Relaxed structures from a DFT study of a vacancy of Ge in SiGe (F-43m); an ordered alloy

They can include metastable forms, forms that only their symmetry keeps from distorting, and reference structures, such as a clean host or a free molecule. Many lattices were held, and may come from another functional. Learned potentials proposed many of the starting structures, and made any amorphous part.

A supercell with the defect (107 Ge and 108 Si atoms, charge -3, net moment 1 μB), relaxed in HSE06:
215
Lattice="-0.0001 0 -16.6403 16.6402 0 0.0001 0 -16.6402 0" pbc="T T T"
Ge 13.791 -13.967 -16.627
Ge 5.559 -5.537 -16.631
Ge 11.096 -5.511 -16.634
Ge 8.386 -2.692 -16.563
Ge 5.569 -0.002 -16.639
Si 12.265 -15.665 -15.681
Si 9.964 -1.157 -15.484
Si 1.379 -15.259 -15.26
Si 6.981 -15.265 -15.262
Si 4.171 -12.488 -15.256
Si 9.711 -12.544 -15.278
Si 15.207 -12.53 -15.283
Si 1.372 -9.72 -15.259
Si 6.947 -9.72 -15.256
Si 12.472 -9.722 -15.263
Si 4.165 -6.937 -15.256
Si 9.712 -6.921 -15.257
Si 15.242 -6.926 -15.254
Si 1.387 -4.161 -15.252
Si 6.955 -4.132 -15.261
Si 4.168 -1.384 -15.256
Si 12.474 -4.108 -15.245
Si 15.243 -1.398 -15.242
Ge 13.781 -16.616 -13.977
Ge 11.139 -14.048 -14.048
Ge 5.568 -13.885 -13.884
Ge 16.617 -13.877 -13.878
Ge 2.771 -11.103 -13.874
Ge 8.343 -11.123 -13.888
Ge 13.855 -11.124 -13.881
Ge 5.554 -8.329 -13.871
Ge 11.094 -8.322 -13.874
Ge 16.627 -8.327 -13.872
Ge 2.772 -5.553 -13.868
Ge 8.32 -5.538 -13.866
Ge 13.85 -5.529 -13.88
Ge 0.004 -2.771 -13.869
Ge 5.548 -2.778 -13.863
Ge 11.02 -2.711 -13.93
Ge 8.386 -0.077 -13.948
Ge 2.773 -0.001 -13.871
Si 12.449 -12.574 -12.574
Si 4.17 -15.257 -12.487
Si 9.709 -15.28 -12.545
Si 15.203 -15.282 -12.534
Si 1.375 -12.491 -12.492
Si 6.943 -12.49 -12.49
Si 4.16 -9.713 -12.485
Si 9.711 -9.723 -12.492
Si 15.238 -9.723 -12.491
Si 1.378 -6.939 -12.483
Si 6.939 -6.936 -12.484
Si 12.478 -6.927 -12.486
Si 4.156 -4.162 -12.479
Si 15.248 -4.156 -12.484
Si 9.719 -4.14 -12.5
Si 1.387 -1.388 -12.48
Si 6.956 -1.379 -12.509
Si 12.474 -1.395 -12.532
Ge 16.614 -16.637 -11.121
Ge 2.772 -13.873 -11.103
Ge 8.342 -13.889 -11.124
Ge 13.856 -13.88 -11.124
Ge 5.553 -11.102 -11.101
Ge 11.104 -11.141 -11.141
Ge 16.635 -11.098 -11.1
Ge 2.772 -8.323 -11.096
Ge 8.327 -8.329 -11.099
Ge 13.861 -8.324 -11.1
Ge 5.55 -5.548 -11.092
Ge 11.084 -5.538 -11.102
Ge 16.632 -5.545 -11.095
Ge 2.772 -2.772 -11.087
Ge 8.32 -2.774 -11.102
Ge 13.85 -2.761 -11.111
Ge 5.56 -0.009 -11.104
Ge 11.096 -0.007 -11.129
Si 1.374 -15.26 -9.721
Si 6.947 -15.257 -9.72
Si 12.471 -15.262 -9.723
Si 4.161 -12.486 -9.712
Si 9.71 -12.493 -9.723
Si 15.239 -12.489 -9.724
Si 1.383 -9.71 -9.71
Si 6.937 -9.713 -9.708
Si 12.473 -9.725 -9.728
Si 4.16 -6.934 -9.707
Si 9.71 -6.932 -9.708
Si 15.246 -6.934 -9.706
Si 1.378 -4.158 -9.701
Si 6.939 -4.156 -9.704
Si 12.478 -4.154 -9.713
Si 4.165 -1.384 -9.703
Si 9.713 -1.383 -9.72
Si 15.242 -1.386 -9.714
Ge 5.558 -13.872 -8.328
Ge 11.094 -13.874 -8.322
Ge 16.631 -13.871 -8.329
Ge 2.774 -11.095 -8.323
Ge 8.328 -11.103 -8.325
Ge 13.862 -11.097 -8.327
Ge 5.549 -8.321 -8.319
Ge 11.095 -8.32 -8.32
Ge 16.638 -8.319 -8.321
Ge 2.772 -5.544 -8.318
Ge 8.327 -5.542 -8.312
Ge 13.861 -5.54 -8.317
Ge 5.554 -2.769 -8.311
Ge 11.094 -2.766 -8.318
Ge 16.627 -2.768 -8.313
Ge 2.766 0.001 -8.318
Ge 8.33 0 -8.319
Ge 13.857 0.001 -8.321
Si 4.172 -15.258 -6.934
Si 9.714 -15.258 -6.92
Si 15.246 -15.253 -6.93
Si 1.383 -12.482 -6.939
Si 6.943 -12.489 -6.93
Si 12.48 -12.482 -6.932
Si 4.162 -9.708 -6.932
Si 9.711 -9.71 -6.93
Si 15.248 -9.704 -6.936
Si 1.383 -6.93 -6.93
Si 6.937 -6.932 -6.928
Si 12.473 -6.912 -6.915
Si 4.16 -4.156 -6.927
Si 9.711 -4.148 -6.918
Si 15.238 -4.15 -6.917
Si 1.373 -1.381 -6.92
Si 6.947 -1.384 -6.92
Si 12.472 -1.378 -6.919
Ge 2.78 -13.867 -5.554
Ge 5.568 -16.631 -5.529
Ge 11.099 -16.633 -5.511
Ge 8.324 -13.87 -5.531
Ge 13.856 -13.873 -5.536
Ge 5.554 -11.094 -5.546
Ge 11.087 -11.103 -5.538
Ge 16.638 -11.092 -5.548
Ge 2.774 -8.317 -5.545
Ge 8.328 -8.316 -5.537
Ge 13.862 -8.313 -5.543
Ge 5.553 -5.539 -5.538
Ge 11.104 -5.5 -5.5
Ge 16.635 -5.54 -5.542
Ge 2.771 -2.766 -5.538
Ge 8.343 -2.753 -5.517
Ge 13.855 -2.759 -5.516
Ge 16.617 0 -5.522
Si 1.393 -15.251 -4.165
Si 4.165 -12.482 -4.158
Si 15.254 -12.48 -4.16
Si 1.383 -9.701 -4.158
Si 6.942 -9.71 -4.151
Si 12.48 -9.709 -4.158
Si 4.161 -6.929 -4.154
Si 15.239 -6.916 -4.151
Si 4.171 -1.384 -4.153
Si 6.968 -15.267 -4.119
Si 12.48 -15.238 -4.116
Si 9.726 -12.503 -4.138
Si 9.71 -6.918 -4.147
Si 6.943 -4.15 -4.15
Si 1.375 -4.149 -4.149
Si 12.448 -4.067 -4.066
Si 9.711 -1.362 -4.097
Si 15.207 -1.357 -4.11
Ge 0.015 -13.862 -2.778
Ge 5.556 -13.867 -2.773
Ge 2.78 -11.086 -2.773
Ge 8.324 -11.109 -2.77
Ge 13.856 -11.104 -2.767
Ge 5.557 -8.313 -2.768
Ge 11.094 -8.318 -2.767
Ge 16.631 -8.312 -2.77
Ge 2.772 -5.538 -2.767
Ge 8.342 -5.517 -2.751
Ge 13.856 -5.516 -2.76
Ge 5.568 -2.757 -2.756
Ge 16.617 -2.762 -2.763
Ge 2.775 0.001 -2.77
Ge 8.402 -16.568 -2.678
Ge 11.03 -13.93 -2.71
Ge 13.79 -0.014 -2.672
Ge 11.139 -2.592 -2.592
Si 4.171 -15.258 -1.382
Si 15.253 -15.234 -1.406
Si 1.393 -12.476 -1.389
Si 6.968 -12.521 -1.373
Si 12.48 -12.524 -1.402
Si 4.172 -9.707 -1.382
Si 9.714 -9.721 -1.382
Si 15.246 -9.71 -1.388
Si 1.374 -6.919 -1.381
Si 6.947 -6.921 -1.383
Si 12.471 -6.917 -1.378
Si 4.17 -4.153 -1.383
Si 9.709 -4.096 -1.361
Si 15.203 -4.106 -1.358
Si 1.379 -1.381 -1.382
Si 6.981 -1.379 -1.376
Si 9.996 -15.494 -1.147
Si 12.263 -0.958 -0.974
Ge 8.402 -13.963 -0.072
Ge 2.775 -13.871 -0.001
Ge 5.568 -11.111 -0.009
Ge 11.099 -11.129 -0.007
Ge 16.617 -11.118 0
Ge 2.766 -8.322 -0.001
Ge 8.33 -8.321 0
Ge 13.857 -8.319 -0.001
Ge 16.614 -5.52 -0.003
Ge 2.774 -2.769 0.001
Ge 13.781 -2.662 -0.025
Ge 16.619 0.001 -0.001
